Relaxed surfaces of Rb2TlP7 (Cc)

Miller indices refer to the conventional cell with roughly a = 13.2 Å, b = 11.2 Å, c = 8.0 Å, beta = 108.1°. A slab's termination, or an adsorbate's site, needn't be the most stable one. Unless it was free, the lattice is the bulk crystal's, which may come from another functional.

A (11-1) slab (28 P, 8 Rb and 4 Tl atoms), relaxed in r2SCAN+rVV10 with the first 15 atoms held:
40
Lattice="8.7471 0 0 -0.7441 10.1312 0 0 0 26.62" pbc="T T F"
P 1.141 8.612 11.045
P 2.612 1.994 11.475
P 0.469 5.313 11.635
P 7.885 8.583 11.815
P 4.49 0.853 11.916
Rb 7.861 1.964 12.193
P 7.438 6.408 12.195
Rb 3.825 6.798 12.216
P 4.402 3.108 12.268
Rb 1.525 9.932 14.352
Tl 1.124 3.889 14.866
Rb 6.325 4.494 14.998
P 6.669 1.03 15.198
P 2.593 6.84 15.475
Tl 5.968 8.289 15.602
Rb 3.892 5.799 8.197
Rb 8.495 0.138 8.628
Tl 2.484 9.67 8.581
P 8.067 6.837 8.753
P 4.774 2.478 9.031
P 2.605 2.334 9.33
Tl 8.111 3.95 9.275
P 5.47 0.641 10.007
P 1.111 6.673 10.029
P 6.675 7.356 10.312
P 5.321 3.966 10.523
P 0.426 6.645 15.715
P 8.47 0.851 16.424
P 3.309 5.006 16.42
P 5.273 1.654 16.716
P 3.129 8.354 16.931
P -0.175 2.789 17.386
P 0.42 6.323 17.86
P 7.023 9.672 18.029
P 6.564 2.859 18.16
P 2.295 5.196 18.322
P 6.032 0.71 18.597
Rb 2.398 0.944 18.744
P 2.198 7.456 18.652
Rb 5.642 6.421 18.809

A (11-1) slab (56 P, 16 Rb and 8 Tl atoms), relaxed in r2SCAN+rVV10 with the first 26 atoms held:
80
Lattice="10.1585 0 0 1.2814 17.4472 0 0 0 28.7048" pbc="T T F"
Rb 2.024 0.74 12.193
P 6.486 0.836 12.195
Rb 7.14 4.411 12.216
Rb 2.665 9.464 12.193
P 7.127 9.56 12.195
Rb 7.781 13.135 12.216
Rb 10.434 6.476 14.352
Rb 11.075 15.199 14.352
Tl 4.437 7.318 14.866
Tl 5.077 16.041 14.866
Rb 4.659 2.086 14.998
Rb 5.3 10.81 14.998
P 1.179 1.998 15.198
P 1.82 10.721 15.198
P 7.272 5.636 15.475
P 7.913 14.36 15.475
Tl 8.47 2.164 15.602
Tl 9.111 10.888 15.602
P 7.259 7.814 15.741
P 7.899 16.538 15.741
P 5.381 5.053 16.413
P 6.022 13.777 16.413
P 0.909 0.223 16.453
P 1.55 8.947 16.453
P 8.733 4.974 16.943
P 9.373 13.698 16.943
Rb 6.092 4.401 8.176
Rb 0.127 0.239 8.57
Tl 10.085 5.561 8.582
Rb 0.761 9.05 8.56
Tl 10.744 14.268 8.562
P 6.856 0.214 8.769
P 7.48 8.942 8.764
P 2.753 3.807 9.086
P 3.512 12.702 9.077
Tl 3.965 0.324 9.232
Tl 4.631 9.309 9.248
P 2.75 5.982 9.382
P 3.393 14.843 9.526
P 0.861 3.22 10.028
P 7.142 7.155 9.992
P 1.634 11.99 9.979
P 7.832 15.847 9.988
P 7.482 1.556 10.328
P 8.147 10.259 10.336
P 4.952 12.01 10.549
P 4.188 3.145 10.586
P 9.055 6.914 11.007
P 9.745 15.695 11.018
P 2.383 5.984 11.514
P 5.873 7.9 11.614
P 3.025 14.69 11.641
P 6.551 16.604 11.61
P 8.628 0.24 11.806
P 9.263 8.91 11.795
P 1.119 4.183 11.936
P 1.791 12.846 11.949
P 3.368 4.125 12.309
P 4.049 12.803 12.329
P 1.839 3.377 16.723
P 2.525 12.073 16.712
P 2.849 0.062 17.403
P 3.473 8.745 17.435
P 6.916 7.811 17.879
P 7.592 16.534 17.882
P 9.814 0.976 18.089
P 10.431 9.733 18.056
P 3.008 2.067 18.169
P 3.646 10.747 18.189
P 5.64 6.034 18.324
P 6.316 14.726 18.318
Rb 2.003 14.901 18.476
P 0.868 2.682 18.618
P 1.528 11.404 18.61
Rb 6.733 2.741 18.651
P 7.914 5.959 18.674
Rb 1.392 6.323 18.681
Rb 7.269 11.249 18.718
P 8.569 14.666 18.677
Rb 5.353 17.126 20.396

A (001) slab (28 P, 8 Rb and 4 Tl atoms), relaxed in r2SCAN+rVV10 with the first 19 atoms held:
40
Lattice="8.7471 0 0 -1.4193 8.6312 0 0 0 32.3657" pbc="T T F"
P 4.008 7.212 13.143
P 1.741 3.644 13.567
P -0.048 2.62 14.305
P 0.613 0.529 14.355
P 3.164 2.878 14.992
P 2.391 0.847 15.543
Tl 7.285 5.808 15.465
Rb 6.004 1.094 15.845
Rb 2.084 6.117 16.002
P -0.06 3.179 16.406
P 1.943 2.588 16.901
P 5.096 5.404 17.325
P -0.76 7.022 18.113
P 5.816 7.335 18.062
P 6.083 4.123 18.75
Tl 2.441 8.213 19.223
P -0.786 5.216 19.3
Rb 8.304 1.611 19.603
Rb 2.712 4.664 19.76
Tl 5.731 7.199 8.623
P 3.038 7.376 9.762
P 5.038 0.671 10.625
P 7.214 0.502 10.819
P 4.032 6.088 11.171
Tl 1.667 1.382 11.643
P 5.885 7.274 11.911
Rb 0.593 6.501 12.063
Rb 5.771 3.512 12.47
P 4.431 0.422 12.698
P 5.252 7.253 20.16
P 6.158 5.37 20.656
P 4.03 1.83 21.079
P 2.196 0.883 21.809
P 1.422 7.401 21.88
P 5.382 1.103 22.594
P 3.162 7.704 23.122
Rb 6.902 7.838 23.209
Rb 4.046 4.229 23.556
P 2.107 1.445 23.904
P 4.077 0.805 24.465

A (100) slab (42 P, 12 Rb and 6 Tl atoms), relaxed in r2SCAN+rVV10 with the first 20 atoms held:
60
Lattice="8.0331 0 0 0 11.3223 0 0 0 32.8083" pbc="T T F"
Rb 6.076 0.941 14.188
Rb 2.059 10.381 14.188
Rb 6.374 5.311 14.534
Rb 2.358 6.012 14.534
P 2.83 2.385 14.641
P 6.846 8.937 14.641
P 0.995 1.966 15.73
P 5.012 9.356 15.73
P 3.967 3.231 16.253
P 7.984 8.092 16.253
P 0.552 3.905 16.647
P 4.569 7.417 16.647
P 1.698 0.8 17.45
P 5.715 10.522 17.45
P 2.444 4.242 17.622
P 6.461 7.08 17.622
P 3.215 2.193 18.106
P 7.232 9.129 18.106
Tl 7.343 2.18 18.62
Tl 3.327 9.143 18.62
P 4.298 3.093 8.26
P 0.282 8.23 8.26
Rb 7.516 4.747 8.401
Rb 3.499 6.576 8.401
Rb 7.994 0.393 8.513
Rb 3.978 10.929 8.513
P 2.501 3.47 9.457
P 6.518 7.853 9.457
P 5.548 2.43 9.884
P 1.531 8.892 9.884
P 2.219 1.596 10.542
P 6.235 9.727 10.542
P 3.22 4.761 11.093
P 7.237 6.561 11.093
P 4.176 1.425 11.405
P 0.159 9.897 11.405
P 4.858 3.527 11.734
P 0.841 7.795 11.734
Tl 0.99 3.374 12.569
Tl 5.007 7.948 12.569
Rb 4.388 4.558 20.48
Rb 0.372 6.764 20.48
P 1.122 3.313 20.745
P 5.139 8.009 20.745
Rb 4.544 0.306 20.964
Rb 0.527 11.016 20.964
P 7.376 3.957 21.816
P 3.359 7.365 21.816
P 2.141 2.364 22.391
P 6.158 8.959 22.391
P 6.715 2.123 22.774
P 2.699 9.199 22.774
P 0.201 5.048 23.508
P 4.218 6.274 23.508
P 0.515 1.58 23.796
P 4.531 9.742 23.796
P 1.564 3.53 24.215
P 5.58 7.792 24.215
Tl 5.813 4.035 24.946
Tl 1.796 7.288 24.946

A (111) slab (42 P, 12 Rb and 6 Tl atoms), relaxed in r2SCAN+rVV10 with the first 25 atoms held:
60
Lattice="8.7471 0 0 -3.5828 12.8862 0 0 0 32.4932" pbc="T T F"
Tl -1.886 9.977 12.984
P 0.936 8.65 13.19
Tl 5.122 4.34 13.562
Rb -0.079 4.277 14.179
Rb 2.558 11.403 14.476
P 5.777 7.71 14.616
P 2.933 2.927 14.837
P 3.919 1.056 15.248
P -1.192 7.276 15.766
P 5.116 9.438 15.794
P -1.842 10.701 15.792
Rb 2.421 7.3 16.156
P 5.798 1.622 16.332
Rb 0.549 0.906 16.384
P 5.824 3.782 16.421
P -0.419 9.247 16.503
P 3.653 4.066 16.563
P 4.008 0.96 17.528
P 5.105 8.667 17.827
P -1.639 7.898 17.884
Tl 0.278 4.102 18.017
P 3.099 2.776 18.223
Tl 3.703 11.351 18.596
Rb -1.499 11.289 19.212
Rb 4.721 5.528 19.51
Tl -0.371 2.556 7.916
Tl 2.783 10.536 8.612
Rb -2.491 10.236 9.241
P 6.781 0.674 9.498
P 0.577 9.127 9.845
P 1.65 7.25 9.985
P 0.006 0.331 10.31
P -0.904 3.712 10.524
P 6.182 2.322 10.822
P 0.756 2.413 10.969
P 3.576 7.798 11.053
Rb -1.711 6.809 11.441
P 3.499 9.928 11.384
P 1.324 10.132 11.638
Rb 3.462 0.524 11.886
P 1.85 6.954 12.234
P -0.095 0.93 12.461
P 6.631 1.548 12.798
P 7.993 1.87 19.639
P 1.548 9.901 19.937
P 2.548 8.051 20.428
P 0.284 4.899 20.726
P 1.058 1.497 20.763
P 7.285 3.587 20.844
Rb 4.664 1.474 21.166
P 4.461 10.852 21.324
P 4.491 8.694 21.352
P 1.775 3.515 21.457
P 2.281 11.117 21.608
Rb -0.661 7.889 21.981
P 2.799 8.091 22.701
P 0.635 2.186 22.873
P 7.361 2.885 22.893
P 1.87 9.913 23.36
Rb 4.111 12.465 24.234

A (021) slab (42 P, 12 Rb and 6 Tl atoms), relaxed in r2SCAN+rVV10 with the first 25 atoms held:
60
Lattice="10.1585 0 0 -5.0283 12.352 0 0 0 30.3878" pbc="T T F"
P 3.951 7.318 12.472
Tl 6.819 6.966 12.731
P -0.522 2.259 13.054
P 3.305 5.348 13.06
Rb 3.659 1.908 13.192
P 7.381 2.143 13.394
Rb 5.495 11.387 13.949
Tl 1.334 10.401 13.952
P -1.488 9.523 14.443
P 4.221 8.185 14.464
P 4.313 4.976 15.027
P 2.177 5.691 15.016
Rb -1.383 5.06 15.075
P -1.501 11.523 15.344
P 5.534 6.714 15.426
P 2.294 7.8 15.394
P -1.156 8.417 16.27
P 0.39 11.536 16.449
Rb 6.14 2.455 16.776
P -2.962 11.328 16.943
P -0.538 2.426 16.993
Tl 2.329 2.074 17.253
P 0.119 9.719 17.576
Rb 4.3 9.369 17.713
P -2.136 9.603 17.916
P 3.606 0.285 8.075
P -1.892 10.523 8.227
Tl 1.34 11.963 8.416
Tl 0.72 2.349 9.302
Rb 4.844 3.8 9.463
P 8.026 1.918 9.947
P -3.153 10.398 10.091
P 3.696 0.738 10.195
P -0.979 9.846 10.204
Rb 3.575 10.116 10.493
P 8.055 3.978 10.728
P 1.76 0.034 10.912
P 0.019 11.574 11.025
P 8.354 0.892 11.82
P -0.207 3.987 11.816
Rb 0.402 7.336 12.232
P 6.6 3.853 12.35
P 8.908 0.465 17.554
Rb 1.054 6.391 18.351
Tl 6.953 5.534 18.545
P -0.286 3.244 19.009
P 4.139 4.758 18.992
P 9.902 0.03 19.519
P 7.778 0.81 19.51
Rb 4.187 0.128 19.695
P 7.945 2.905 19.949
P 4.144 6.765 19.898
P 0.997 1.733 19.954
P 4.391 3.639 20.826
P 6.024 6.717 21.041
P 2.643 6.631 21.469
Rb 4.438 9.583 21.847
Rb -0.015 4.275 22.21
P 5.656 4.91 22.173
P 3.415 4.876 22.45
